Relaxed surfaces of MoO6W (Pmn21)

Miller indices refer to the conventional cell with roughly a = 3.7 Å, b = 13.9 Å, c = 3.9 Å. A slab's termination, or an adsorbate's site, needn't be the most stable one. Unless it was free, the lattice is the bulk crystal's, which may come from another functional.

A (010) slab (2 Mo, 12 O and 2 W atoms), relaxed in r2SCAN+rVV10:
16
Lattice="3.7028 0 0 0 3.8339 0 0 0 27.955" pbc="T T F"
O 0 2.032 7.352
W 0 2.118 9.031
O 0 0.076 9.288
O 1.851 1.921 9.559
O 0 1.934 11.439
O 1.851 3.773 11.712
Mo 1.851 1.675 11.966
O 1.851 1.806 13.629
O 0 3.723 14.326
Mo 0 3.592 15.989
O 0 1.856 16.243
O 1.851 0.017 16.516
O 0 0.004 18.396
O 1.851 1.993 18.667
W 1.851 0.202 18.924
O 1.851 0.115 20.603

A (010) slab (2 Mo, 12 O and 2 W atoms), relaxed in r2SCAN+rVV10:
16
Lattice="3.7028 0 0 0 3.8339 0 0 0 27.9076" pbc="T T F"
O 0 3.723 7.355
Mo 0 3.594 9.014
O 0 1.854 9.266
O 1.851 0.016 9.546
O 0 0.004 11.423
O 1.851 1.992 11.688
W 1.851 0.205 11.948
O 1.851 0.115 13.629
O 0 2.032 14.278
W 0 2.122 15.959
O 0 0.075 16.22
O 1.851 1.921 16.485
O 0 1.933 18.361
O 1.851 3.771 18.641
Mo 1.851 1.677 18.893
O 1.851 1.806 20.553

A (010) slab (4 Mo, 24 O and 4 W atoms), relaxed in r2SCAN+rVV10 with the first 18 atoms held:
32
Lattice="3.7028 0 0 0 3.8339 0 0 0 41.7585" pbc="T T F"
O 1.851 0.115 13.636
O 0 2.031 14.272
W 0 2.124 15.953
O 0 0.076 16.211
O 1.851 1.921 16.48
O 0 1.932 18.346
O 1.851 3.771 18.626
Mo 1.851 1.673 18.875
O 1.851 1.807 20.538
O 0 3.724 21.221
Mo 0 3.59 22.884
O 0 1.854 23.133
O 1.851 0.016 23.413
O 0 0.004 25.279
O 1.851 1.993 25.548
W 1.851 0.207 25.805
O 1.851 0.115 27.487
O 0 2.031 28.123
O 0 3.723 7.361
Mo 0 3.594 9.021
O 0 1.854 9.273
O 1.851 0.015 9.553
O 0 0.004 11.429
O 1.851 1.992 11.694
W 1.851 0.205 11.954
W 0 2.122 29.804
O 0 0.075 30.064
O 1.851 1.921 30.33
O 0 1.932 32.205
O 1.851 3.771 32.486
Mo 1.851 1.677 32.738
O 1.851 1.806 34.397
